Relaxed structures from a DFT study of these cases:
- 1,3-diisopropylimidazol-2-ylidene adsorbed on amorphous Al2O3 with 7.2 OH per nm²
- the reaction O-H* + IiPr → O* and (IiPr·H)* (IiPr = 1,3-diisopropylimidazol-2-ylidene) on amorphous Al2O3 with 7.2 OH per nm²

They can include metastable forms and reference structures, such as a clean host or a free molecule. Learned potentials proposed many of the starting structures, and made any amorphous part.

A slab (Al72C9H44N2O122), relaxed in r2SCAN+rVV10 with the first 104 atoms held:
249
Lattice="14.9465 0 0 -0.4733 14.8365 0 0 0 35" pbc="T T F"
H 10.179 3.767 6
H 2.469 11.185 6
H 1.038 0.044 6.198
H 8.275 7.462 6.198
H 3.041 3.541 6.731
H 10.277 10.959 6.731
O 0.355 0.411 6.761
O 10.582 3.503 6.828
O 7.592 7.829 6.761
O 2.872 10.921 6.828
H 12.92 3.476 7.071
H 5.21 10.894 7.071
O 3.419 3.941 7.52
O 10.655 11.36 7.52
H 5.532 0.909 7.611
H 12.769 8.327 7.611
O 12.959 4.206 7.703
H 6.51 6.627 7.696
O 5.249 11.624 7.703
H 13.746 14.045 7.696
O 0.908 3.279 7.923
O 9.609 5.759 7.856
O 8.144 10.697 7.923
O 1.899 13.177 7.856
O 2.869 1.349 8.008
O 5.553 1.782 8.013
O 10.106 8.767 8.008
O 12.79 9.2 8.013
O 9.796 0.95 8.106
Al 0.861 1.464 8.097
Al 9.611 2.621 8.104
O 7.967 3.343 8.13
Al 11.228 4.802 8.081
O 2.086 8.368 8.106
Al 8.097 8.882 8.097
Al 1.901 10.039 8.104
O 0.257 10.761 8.13
Al 3.518 12.22 8.081
O 6.422 5.827 8.281
O 13.659 13.245 8.281
Al 8.092 5.105 8.485
Al 0.382 12.523 8.485
Al 4.02 2.601 8.626
O 11.853 6.381 8.639
Al 11.257 10.019 8.626
O 4.143 13.8 8.639
O 14.058 1.818 8.656
O 6.348 9.236 8.656
Al 2.06 4.405 8.78
Al 10.14 7.227 8.85
Al 9.296 11.824 8.78
Al 2.43 14.646 8.85
Al 14.329 3.702 8.858
Al 6.62 11.12 8.858
O 3.364 5.818 9.201
O 10.6 13.236 9.201
Al 6.812 2.434 9.336
O 10.482 3.667 9.326
Al 14.048 9.853 9.336
O 2.772 11.086 9.326
Al 10.332 0.011 9.432
O 1.192 0.202 9.424
Al 2.622 7.429 9.432
O 8.428 7.62 9.424
O 5.396 3.583 9.509
O 0.506 5.039 9.528
Al 5.085 5.312 9.5
O 12.633 11.001 9.509
O 7.743 12.458 9.528
Al 12.322 12.73 9.5
O 2.82 3.28 9.972
O 10.057 10.698 9.972
Al 12.64 7.015 10.114
Al 4.93 14.433 10.114
O 6.635 0.832 10.174
Al 13.199 1.684 10.16
O 8.344 5.219 10.245
O 13.872 8.251 10.174
Al 5.489 9.102 10.16
O 0.634 12.638 10.245
O 11.574 0.961 10.329
O 3.864 8.38 10.329
O 13.266 3.426 10.36
O 5.556 10.844 10.36
O 3.74 0.205 10.503
O 10.977 7.623 10.503
O 8.234 2.634 10.619
O 0.524 10.052 10.619
Al 7.493 6.852 10.739
O 1.411 7.275 10.674
Al -0.216 14.27 10.739
O 8.648 14.694 10.674
Al 9.451 3.925 10.782
Al 1.741 11.344 10.782
O 5.783 6.028 10.955
O 13.02 13.446 10.955
O 13.334 5.786 11.122
O 5.624 13.205 11.122
Al 0.322 5.853 11.183
Al 7.559 13.271 11.183
O 14.385 0.993 11.252
O 6.675 8.411 11.252
Al 7.978 1.094 11.604
Al 0.268 8.512 11.604
Al 2.653 3.548 11.642
Al 9.906 10.987 11.64
Al 12.507 4.334 11.693
Al 4.804 11.739 11.701
O 10.72 4.453 11.938
O 2.995 11.884 11.952
Al 2.932 0.405 12.082
Al 11.042 0.92 12.081
Al 10.188 7.839 12.094
Al 3.344 8.337 12.085
O 1.113 4.367 12.187
O 8.622 6.968 12.211
O 8.373 11.794 12.207
O 0.897 14.355 12.231
O 3.977 4.345 12.512
O 11.26 11.757 12.499
O 9.545 1.698 12.573
O 2.802 2.089 12.57
O 0.15 6.918 12.621
O 1.841 9.116 12.567
O 4.646 9.474 12.644
O 10.093 9.537 12.583
O 7.377 14.341 12.616
O 12.359 2.029 12.676
Al 5.192 5.749 12.697
Al 12.421 13.171 12.677
O 6.603 1.688 12.753
O 13.889 9.117 12.771
Al 13.953 1.236 12.896
Al 6.241 8.661 12.894
O 3.739 6.929 13.082
O 10.959 14.335 13.053
O 11.416 7.208 13.155
O 3.64 14.588 13.191
O 13.888 12.198 13.331
O 6.586 4.753 13.36
O 12.698 4.515 13.505
O 6.255 7.074 13.545
O 4.99 11.962 13.509
O 13.457 14.487 13.537
Al 7.859 6.317 13.74
Al 0.096 13.705 13.73
Al 5.41 0.77 13.771
Al 6.625 3.092 13.84
Al 10.813 4.859 13.813
Al 12.671 8.216 13.79
Al 13.893 10.536 13.817
Al 3.144 12.298 13.804
Al 0.676 3.831 13.863
O 6.742 9.952 13.939
Al 7.935 11.234 13.898
O 14.487 2.494 13.973
Al 10.888 10.806 14.024
Al 3.662 3.439 14.052
O 9.073 5.067 14.146
Al 9.468 2.051 14.319
Al 0.357 6.877 14.321
Al 1.778 9.481 14.306
Al 7.572 14.291 14.318
O 1.416 12.595 14.352
O 5.03 2.428 14.51
Al 12.541 2.78 14.456
O 12.32 9.89 14.498
Al 4.86 10.221 14.453
O 3.098 10.592 14.533
O 10.789 3.166 14.553
H 8.664 4.232 14.555
H 1.003 11.681 14.665
O 8.031 2.849 14.819
O 2.045 3.11 14.784
O 0.109 5.198 14.794
O 0.375 10.361 14.795
O 9.294 10.5 14.801
O 7.355 12.618 14.808
O 9.491 0.322 14.875
O 3.919 5.082 14.934
O 13.645 7.222 14.92
O 1.801 7.76 14.883
O 11.086 12.497 14.904
Al 10.717 14.389 14.913
O 5.911 14.628 14.911
O 1.26 -0.001 15.027
Al 3.522 6.992 14.96
O 8.632 7.406 14.977
Al 13.16 5.436 15.053
Al 5.471 12.846 15.093
O 12.29 1.081 15.187
O 4.638 8.528 15.192
O 11.391 5.769 15.315
O 3.699 13.166 15.352
Al 1.53 1.634 15.657
H 5.323 8.317 15.84
Al 8.904 9.007 15.765
O 13.112 3.791 15.937
H 4.025 5.016 15.898
O 5.413 11.214 15.948
H 10.992 12.431 15.869
Al 2.174 13.921 15.863
Al 10.02 6.691 16.041
H 12.471 1.021 16.133
H 14.049 12.127 16.2
O 3.056 0.877 16.317
H 13.93 3.407 16.313
H 6.219 10.798 16.327
O 10.334 8.359 16.539
H 3.844 1.253 16.709
O 3.563 6.658 16.715
O 7.515 9.541 16.718
O 10.756 14.122 16.707
O 0.383 2.219 16.829
H 11.924 10.961 16.853
H 12.881 13.25 16.942
C 13.523 12.389 17.119
H 10.056 14.553 17.199
H 9.456 4.788 17.275
O 9.378 5.74 17.332
H 0.668 5.945 17.343
H 13.056 6.182 17.346
H 3.568 7.402 17.315
O 1.628 13.153 17.32
H 0.128 1.623 17.536
H 11.892 8.574 17.472
H 7.49 9.211 17.618
C 12.663 11.243 17.606
H 2.308 12.604 17.714
C 12.935 8.794 17.761
N 13.471 10.015 17.767
H 14.28 12.672 17.851
N 13.904 7.92 18.045
C -0.132 9.925 18.041
H 0.509 10.79 18.035
H 14.779 4.639 18.173
C 0.038 5.708 18.202
C 13.673 6.468 18.204
C 0.142 8.604 18.216
H 1.071 8.101 18.411
H 11.335 12.453 18.756
C 11.954 11.569 18.912
H 0.605 5.911 19.114
H 11.317 10.744 19.232
H 11.882 6.721 19.4
H 12.647 5.141 19.537
C 12.843 6.21 19.454
H 12.681 11.785 19.698
H 13.383 6.539 20.344

A slab (Al72H28O122), relaxed in r2SCAN+rVV10 with the first 104 atoms held:
222
Lattice="14.9465 0 0 -0.4733 14.8365 0 0 0 35" pbc="T T F"
H 10.179 3.767 6
H 2.469 11.185 6
H 1.038 0.044 6.198
H 8.275 7.462 6.198
H 3.041 3.541 6.731
H 10.277 10.959 6.731
O 0.355 0.411 6.761
O 10.582 3.503 6.828
O 7.592 7.829 6.761
O 2.872 10.921 6.828
H 12.92 3.476 7.071
H 5.21 10.894 7.071
O 3.419 3.941 7.52
O 10.655 11.36 7.52
H 5.532 0.909 7.611
H 12.769 8.327 7.611
O 12.959 4.206 7.703
H 6.51 6.627 7.696
O 5.249 11.624 7.703
H 13.746 14.045 7.696
O 0.908 3.279 7.923
O 9.609 5.759 7.856
O 8.144 10.697 7.923
O 1.899 13.177 7.856
O 2.869 1.349 8.008
O 5.553 1.782 8.013
O 10.106 8.767 8.008
O 12.79 9.2 8.013
O 9.796 0.95 8.106
Al 0.861 1.464 8.097
Al 9.611 2.621 8.104
O 7.967 3.343 8.13
Al 11.228 4.802 8.081
O 2.086 8.368 8.106
Al 8.097 8.882 8.097
Al 1.901 10.039 8.104
O 0.257 10.761 8.13
Al 3.518 12.22 8.081
O 6.422 5.827 8.281
O 13.659 13.245 8.281
Al 8.092 5.105 8.485
Al 0.382 12.523 8.485
Al 4.02 2.601 8.626
O 11.853 6.381 8.639
Al 11.257 10.019 8.626
O 4.143 13.8 8.639
O 14.058 1.818 8.656
O 6.348 9.236 8.656
Al 2.06 4.405 8.78
Al 10.14 7.227 8.85
Al 9.296 11.824 8.78
Al 2.43 14.646 8.85
Al 14.329 3.702 8.858
Al 6.62 11.12 8.858
O 3.364 5.818 9.201
O 10.6 13.236 9.201
Al 6.812 2.434 9.336
O 10.482 3.667 9.326
Al 14.048 9.853 9.336
O 2.772 11.086 9.326
Al 10.332 0.011 9.432
O 1.192 0.202 9.424
Al 2.622 7.429 9.432
O 8.428 7.62 9.424
O 5.396 3.583 9.509
O 0.506 5.039 9.528
Al 5.085 5.312 9.5
O 12.633 11.001 9.509
O 7.743 12.458 9.528
Al 12.322 12.73 9.5
O 2.82 3.28 9.972
O 10.057 10.698 9.972
Al 12.64 7.015 10.114
Al 4.93 14.433 10.114
O 6.635 0.832 10.174
Al 13.199 1.684 10.16
O 8.344 5.219 10.245
O 13.872 8.251 10.174
Al 5.489 9.102 10.16
O 0.634 12.638 10.245
O 11.574 0.961 10.329
O 3.864 8.38 10.329
O 13.266 3.426 10.36
O 5.556 10.844 10.36
O 3.74 0.205 10.503
O 10.977 7.623 10.503
O 8.234 2.634 10.619
O 0.524 10.052 10.619
Al 7.493 6.852 10.739
O 1.411 7.275 10.674
Al -0.216 14.27 10.739
O 8.648 14.694 10.674
Al 9.451 3.925 10.782
Al 1.741 11.344 10.782
O 5.783 6.028 10.955
O 13.02 13.446 10.955
O 13.334 5.786 11.122
O 5.624 13.205 11.122
Al 0.322 5.853 11.183
Al 7.559 13.271 11.183
O 14.385 0.993 11.252
O 6.675 8.411 11.252
Al 7.978 1.094 11.604
Al 0.268 8.512 11.604
Al 2.662 3.553 11.643
Al 9.898 10.972 11.642
Al 12.512 4.327 11.701
Al 4.802 11.746 11.701
O 10.706 4.464 11.953
O 2.997 11.884 11.953
Al 2.94 0.411 12.088
Al 11.051 0.922 12.083
Al 10.178 7.83 12.088
Al 3.341 8.34 12.083
O 1.126 4.376 12.192
O 8.621 6.933 12.21
O 8.362 11.795 12.192
O 0.911 14.35 12.209
O 4.003 4.339 12.503
O 11.24 11.758 12.501
O 9.552 1.702 12.568
O 2.818 2.099 12.576
O 0.146 6.92 12.621
O 1.842 9.12 12.568
O 10.056 9.518 12.576
O 7.383 14.338 12.621
O 12.364 2.048 12.662
Al 5.187 5.751 12.688
O 4.654 9.466 12.662
Al 12.423 13.169 12.689
O 6.639 1.695 12.77
O 13.877 9.114 12.772
Al 13.956 1.242 12.898
Al 6.246 8.66 12.898
O 3.727 6.923 13.064
O 10.964 14.341 13.065
O 11.381 7.193 13.179
O 3.671 14.608 13.178
O 6.647 4.77 13.322
O 13.884 12.189 13.322
O 12.703 4.535 13.512
O 6.234 7.069 13.533
O 4.993 11.954 13.512
O 13.471 14.487 13.533
Al 7.822 6.293 13.711
Al 0.113 13.712 13.71
Al 5.424 0.787 13.783
Al 6.649 3.112 13.831
Al 10.84 4.87 13.809
Al 12.661 8.207 13.784
Al 13.887 10.531 13.832
Al 3.13 12.293 13.809
Al 0.685 3.844 13.872
Al 7.921 11.262 13.872
O 14.489 2.511 13.963
Al 3.673 3.435 14.048
O 6.778 9.93 13.962
Al 10.91 10.851 14.046
Al 9.486 2.058 14.311
O 9.112 5.167 14.344
Al 0.342 6.88 14.325
Al 1.777 9.478 14.311
O 1.402 12.587 14.346
Al 7.579 14.298 14.326
O 5.063 2.454 14.498
Al 12.559 2.797 14.461
O 10.8 3.179 14.534
O 12.301 9.873 14.498
Al 4.848 10.216 14.459
O 3.09 10.6 14.532
H 8.691 4.256 14.658
H 0.981 11.674 14.66
O 8.081 2.934 14.797
O 2.057 3.126 14.788
O 0.111 5.205 14.806
O 0.372 10.354 14.799
O 9.294 10.543 14.787
O 7.347 12.623 14.806
O 1.336 0.052 14.917
O 9.501 0.336 14.88
O 3.968 5.085 14.909
Al 3.506 6.983 14.934
O 13.627 7.219 14.919
O 8.571 7.468 14.922
O 1.79 7.755 14.879
O 11.203 12.502 14.907
Al 10.744 14.4 14.935
O 5.918 14.637 14.919
Al 13.166 5.44 15.095
Al 5.455 12.858 15.096
O 12.314 1.102 15.173
O 4.6 8.521 15.173
O 11.39 5.757 15.342
O 3.68 13.177 15.343
Al 1.53 1.643 15.652
Al 8.77 9.061 15.653
O 13.114 3.796 15.943
H 4.014 5.034 15.881
Al 9.867 6.522 15.864
O 5.404 11.214 15.943
H 11.25 12.448 15.879
Al 2.155 13.939 15.865
H 12.674 0.974 16.059
H 4.935 8.403 16.07
H 13.916 3.408 16.35
H 6.208 10.827 16.348
O 3.03 0.884 16.371
O 10.275 8.304 16.363
O 3.593 6.674 16.691
O 10.835 14.087 16.69
O 0.329 2.184 16.784
O 7.575 9.607 16.788
H 3.6 1.168 17.086
H 10.846 8.589 17.075
O 9.174 5.875 17.292
H 3.029 7.166 17.287
O 1.46 13.297 17.295
H 10.301 14.599 17.296
H 9.31 4.962 17.54
H 1.539 12.37 17.515
H 0.189 1.677 17.585
H 7.414 9.083 17.574

A slab (Al72C9H44N2O122), relaxed in r2SCAN+rVV10 with the first 104 atoms held:
249
Lattice="14.9465 0 0 -0.4733 14.8365 0 0 0 35" pbc="T T F"
H 10.179 3.767 6
H 2.469 11.185 6
H 1.038 0.044 6.198
H 8.275 7.462 6.198
H 3.041 3.541 6.731
H 10.277 10.959 6.731
O 0.355 0.411 6.761
O 10.582 3.503 6.828
O 7.592 7.829 6.761
O 2.872 10.921 6.828
H 12.92 3.476 7.071
H 5.21 10.894 7.071
O 3.419 3.941 7.52
O 10.655 11.36 7.52
H 5.532 0.909 7.611
H 12.769 8.327 7.611
O 12.959 4.206 7.703
H 6.51 6.627 7.696
O 5.249 11.624 7.703
H 13.746 14.045 7.696
O 0.908 3.279 7.923
O 9.609 5.759 7.856
O 8.144 10.697 7.923
O 1.899 13.177 7.856
O 2.869 1.349 8.008
O 5.553 1.782 8.013
O 10.106 8.767 8.008
O 12.79 9.2 8.013
O 9.796 0.95 8.106
Al 0.861 1.464 8.097
Al 9.611 2.621 8.104
O 7.967 3.343 8.13
Al 11.228 4.802 8.081
O 2.086 8.368 8.106
Al 8.097 8.882 8.097
Al 1.901 10.039 8.104
O 0.257 10.761 8.13
Al 3.518 12.22 8.081
O 6.422 5.827 8.281
O 13.659 13.245 8.281
Al 8.092 5.105 8.485
Al 0.382 12.523 8.485
Al 4.02 2.601 8.626
O 11.853 6.381 8.639
Al 11.257 10.019 8.626
O 4.143 13.8 8.639
O 14.058 1.818 8.656
O 6.348 9.236 8.656
Al 2.06 4.405 8.78
Al 10.14 7.227 8.85
Al 9.296 11.824 8.78
Al 2.43 14.646 8.85
Al 14.329 3.702 8.858
Al 6.62 11.12 8.858
O 3.364 5.818 9.201
O 10.6 13.236 9.201
Al 6.812 2.434 9.336
O 10.482 3.667 9.326
Al 14.048 9.853 9.336
O 2.772 11.086 9.326
Al 10.332 0.011 9.432
O 1.192 0.202 9.424
Al 2.622 7.429 9.432
O 8.428 7.62 9.424
O 5.396 3.583 9.509
O 0.506 5.039 9.528
Al 5.085 5.312 9.5
O 12.633 11.001 9.509
O 7.743 12.458 9.528
Al 12.322 12.73 9.5
O 2.82 3.28 9.972
O 10.057 10.698 9.972
Al 12.64 7.015 10.114
Al 4.93 14.433 10.114
O 6.635 0.832 10.174
Al 13.199 1.684 10.16
O 8.344 5.219 10.245
O 13.872 8.251 10.174
Al 5.489 9.102 10.16
O 0.634 12.638 10.245
O 11.574 0.961 10.329
O 3.864 8.38 10.329
O 13.266 3.426 10.36
O 5.556 10.844 10.36
O 3.74 0.205 10.503
O 10.977 7.623 10.503
O 8.234 2.634 10.619
O 0.524 10.052 10.619
Al 7.493 6.852 10.739
O 1.411 7.275 10.674
Al -0.216 14.27 10.739
O 8.648 14.694 10.674
Al 9.451 3.925 10.782
Al 1.741 11.344 10.782
O 5.783 6.028 10.955
O 13.02 13.446 10.955
O 13.334 5.786 11.122
O 5.624 13.205 11.122
Al 0.322 5.853 11.183
Al 7.559 13.271 11.183
O 14.385 0.993 11.252
O 6.675 8.411 11.252
Al 7.978 1.094 11.604
Al 0.268 8.512 11.604
Al 2.657 3.556 11.64
Al 9.91 10.988 11.642
Al 12.508 4.33 11.695
Al 4.797 11.743 11.707
O 10.721 4.452 11.938
O 2.989 11.87 11.958
Al 2.939 0.412 12.087
Al 11.045 0.92 12.082
Al 10.187 7.84 12.094
Al 3.347 8.331 12.08
O 1.118 4.37 12.192
O 8.622 6.967 12.212
O 8.376 11.793 12.208
O 0.902 14.373 12.216
O 3.985 4.347 12.506
O 11.269 11.751 12.507
O 9.546 1.695 12.576
O 2.82 2.103 12.577
O 0.149 6.919 12.619
O 1.839 9.114 12.566
O 4.641 9.464 12.649
O 10.096 9.538 12.585
O 7.379 14.34 12.619
O 12.36 2.03 12.668
Al 5.193 5.744 12.698
Al 12.425 13.179 12.673
O 6.612 1.694 12.754
O 13.917 9.11 12.805
Al 13.955 1.23 12.899
Al 6.238 8.657 12.894
O 3.729 6.927 13.086
O 10.961 14.332 13.055
O 11.422 7.218 13.152
O 3.657 14.603 13.185
O 13.894 12.197 13.316
O 6.59 4.752 13.363
O 12.695 4.518 13.506
O 6.251 7.069 13.543
O 4.977 11.953 13.516
O 13.465 14.473 13.523
Al 7.857 6.306 13.738
Al 0.13 13.715 13.729
Al 5.424 0.769 13.771
Al 6.629 3.091 13.847
Al 10.813 4.844 13.815
Al 12.669 8.209 13.809
Al 13.847 10.554 13.782
Al 3.109 12.293 13.828
Al 0.684 3.818 13.869
O 6.741 9.946 13.938
Al 7.928 11.232 13.898
O 14.474 2.505 13.963
Al 3.659 3.417 14.037
Al 10.877 10.807 14.032
O 9.075 5.058 14.143
Al 9.472 2.044 14.322
Al 0.356 6.86 14.316
Al 1.809 9.461 14.291
Al 7.578 14.285 14.322
O 1.442 12.665 14.372
O 5.036 2.425 14.515
Al 12.552 2.782 14.452
O 12.32 9.894 14.502
Al 4.862 10.223 14.457
O 10.796 3.157 14.555
H 8.667 4.224 14.557
O 3.093 10.577 14.552
O 8.037 2.847 14.824
O 2.05 3.101 14.793
O 0.111 5.19 14.792
O 0.381 10.41 14.792
O 9.286 10.492 14.802
H 0.794 11.361 14.817
O 7.352 12.613 14.808
O 9.503 0.315 14.88
O 3.912 5.075 14.927
O 13.651 7.22 14.927
O 1.784 7.767 14.888
O 11.082 12.489 14.916
Al 10.735 14.392 14.918
O 5.92 14.629 14.915
O 1.202 0.049 15.02
Al 3.528 6.981 14.961
O 8.627 7.393 14.976
Al 13.159 5.428 15.057
Al 5.458 12.847 15.101
O 12.316 1.083 15.167
O 4.638 8.521 15.193
O 11.391 5.767 15.31
O 3.704 13.163 15.372
Al 1.549 1.631 15.693
H 5.326 8.314 15.84
Al 8.897 8.993 15.759
Al 2.1 13.855 15.787
O 13.116 3.792 15.941
H 4.013 4.997 15.89
O 5.418 11.205 15.948
H 10.987 12.406 15.879
Al 10.022 6.685 16.041
H 12.592 0.978 16.086
O 3.045 0.817 16.336
H 13.936 3.413 16.319
H 6.224 10.793 16.329
O 10.341 8.354 16.521
H 3.901 1.17 16.581
H 12.867 11.736 16.597
O 3.542 6.654 16.715
O 7.518 9.525 16.722
O 10.818 14.14 16.708
O 0.407 2.26 16.854
O 1.46 13.116 17.24
H 10.195 14.653 17.223
H 9.456 4.785 17.283
O 9.376 5.738 17.332
H 0.724 6.075 17.282
H 13.11 6.327 17.31
H 3.598 7.397 17.314
H 10.853 10.441 17.354
H 0.152 1.682 17.575
H 11.947 8.706 17.572
H 7.498 9.196 17.623
C 12.773 11.439 17.648
C 12.992 8.951 17.793
N 13.533 10.172 17.782
C -0.049 10.064 17.933
H 0.595 10.929 17.885
H 10.779 12.136 17.902
H 2.1 12.998 17.944
N 13.974 8.065 17.985
C 11.316 11.192 17.996
H -0.109 4.78 18.131
C 0.1 5.849 18.148
C 0.227 8.739 18.066
C 13.738 6.614 18.159
H 1.164 8.226 18.186
H 14.404 12.773 18.218
H 12.767 13.413 18.402
C 13.385 12.522 18.519
H 11.231 10.851 19.031
H 0.679 6.06 19.051
C 12.926 6.368 19.423
H 11.961 6.873 19.38
H 12.737 5.299 19.52
H 13.37 12.221 19.57
H 13.477 6.708 20.303
